Relaxed point defects in InAl3As4 (P-43m)

Each is one defect in a periodic cell, named by the atoms that it adds and removes. Nearby atoms may have rearranged, and its site needn't be the most stable one. Unless it was free, the lattice is the bulk crystal's, which may come from another functional.

Cd in place of one In atom (Al18As24CdIn5, charge -1), relaxed in r2SCAN:
48
Lattice="-5.7802 -5.7802 5.7802 -5.7802 5.7802 5.7802 -5.7802 0 -11.5604" pbc="T T T"
As -7.281 1.501 -7.297
Al -8.684 -2.898 -5.76
In -5.775 0.001 -5.798
Al -8.681 2.894 -5.811
As -10.054 -4.272 -4.274
As -7.278 -1.494 -4.279
As -10.057 1.509 -4.281
As -13.061 4.273 -4.277
Al -11.542 -2.898 -2.906
Al -5.778 -2.88 -2.887
Al -8.671 0.009 -2.896
Al -2.876 0.028 -2.884
Al -11.588 2.891 -2.901
As -7.28 -4.27 -1.499
As -10.056 -1.493 -1.505
As -4.257 -1.508 -1.51
As -13.075 1.501 -1.498
As -7.282 1.51 -1.506
As -10.052 4.269 -1.518
Al -8.669 -2.877 -0.002
In -11.57 0 0.001
In -5.765 -0.001 -0.012
Al -8.669 2.9 -0.001
As -10.058 -4.269 1.495
As -13.079 -1.504 1.502
As -7.281 -1.491 1.497
As -10.057 1.509 1.502
As -4.265 1.501 1.492
As -7.285 4.273 1.512
Al -11.564 -2.881 2.881
Al -5.798 -2.896 2.9
Al -14.462 0.027 2.879
Al -8.666 0.009 2.891
Al -2.878 -0.023 2.872
Al -5.752 2.892 2.894
As -7.284 -4.27 4.269
As -10.059 -1.497 4.27
As -4.272 -1.507 4.273
As -7.282 1.512 4.275
As -4.273 4.269 4.269
Al -8.654 -2.897 5.756
In -11.56 0 5.788
In -5.778 -0.008 5.774
Al -8.658 2.894 5.808
As -7.283 -1.505 7.28
As -10.059 1.502 7.292
Al -8.681 -0.023 8.68
Cd -11.557 -0.002 11.554

Cd in place of one In atom (Al18As24CdIn5, charge +1), relaxed in r2SCAN:
48
Lattice="-5.7802 -5.7802 5.7802 -5.7802 5.7802 5.7802 -5.7802 0 -11.5604" pbc="T T T"
As -7.28 1.478 -7.297
As -10.034 4.254 -7.272
Al -8.654 -2.866 -5.814
In -5.749 -0.015 -5.785
Al -8.671 2.852 -5.802
As -10.034 -4.215 -4.292
As -7.282 -1.491 -4.288
As -10.062 1.501 -4.283
Al -11.599 -2.892 -2.907
Al -8.679 -0.01 -2.904
Al -2.881 -0.041 -2.858
Al -11.59 2.875 -2.921
Al -5.795 2.879 -2.893
As -7.321 -4.271 -1.54
As -10.065 -1.507 -1.517
As -4.291 -1.536 -1.505
As -13.09 1.497 -1.527
As -7.287 1.498 -1.499
As -10.067 4.254 -1.525
Al -8.68 -2.893 -0.009
In -11.591 -0.008 -0.022
In -5.766 -0.007 -0.003
Al -8.679 2.875 -0.007
As -10.04 -4.272 1.52
As -13.067 -1.534 1.481
As -7.292 -1.501 1.496
As -10.073 1.496 1.481
As -4.273 1.499 1.513
As -7.293 4.261 1.51
Al -14.477 -0.054 2.843
Al -5.778 -2.89 2.889
Al -8.682 -0.008 2.882
Al -2.882 -0.039 2.871
Al -11.569 2.882 2.869
Al -5.779 2.877 2.909
As -7.32 -4.213 4.289
As -10.081 -1.494 4.263
As -4.284 -1.495 4.263
As -7.304 1.502 4.271
Al -8.709 -2.864 5.794
In -11.602 -0.017 5.764
In -5.787 -0.008 5.769
Al -8.689 2.86 5.794
Cd -5.796 5.727 5.759
As -7.3 -1.488 7.277
As -10.089 1.485 7.283
As -7.316 4.257 7.259
Al -8.698 -0.032 8.673

Cd in place of one In atom (Al18As24CdIn5, atomic moments summing to 0.5 μB), relaxed in r2SCAN:
48
Lattice="-5.7802 -5.7802 5.7802 -5.7802 5.7802 5.7802 -5.7802 0 -11.5604" pbc="T T T"
Al -8.652 -0.021 -8.683
As -7.274 1.494 -7.288
Al -8.658 -2.87 -5.796
In -5.754 -0.002 -5.785
Al -8.673 2.878 -5.803
As -10.045 -4.22 -4.281
As -7.277 -1.49 -4.279
As -10.055 1.509 -4.278
Al -11.579 -2.88 -2.896
Al -8.67 0.007 -2.896
Al -2.866 -0.007 -2.863
Al -11.582 2.888 -2.906
Al -5.782 2.892 -2.89
As -7.302 -4.268 -1.523
As -15.819 -1.514 -1.504
As -10.054 -1.499 -1.509
As -4.267 -1.521 -1.504
As -13.076 1.5 -1.511
As -7.278 1.505 -1.5
As -10.054 4.264 -1.517
Al -8.668 -2.88 -0.002
In -11.575 0 -0.007
In -5.757 0.001 -0.006
Al -8.668 2.89 -0.002
As -10.038 -4.268 1.516
As -13.066 -1.518 1.494
As -7.279 -1.493 1.499
As -10.06 1.504 1.494
As -4.263 1.502 1.507
As -7.284 4.27 1.512
Al -5.768 -2.88 2.89
Al -14.469 -0.015 2.86
Al -8.667 0.007 2.888
Al -11.558 2.893 2.882
Al -5.76 2.889 2.901
As -7.289 -4.22 4.284
As -10.062 -1.491 4.269
As -4.272 -1.49 4.271
As -7.286 1.511 4.274
Al -8.681 -2.869 5.788
In -11.579 -0.003 5.775
In -5.778 0.003 5.774
Al -8.663 2.882 5.804
Cd -5.78 5.74 5.772
As -7.287 -1.486 7.281
As -10.069 1.495 7.284
As -7.293 4.269 7.281
Al -8.687 -0.019 8.677
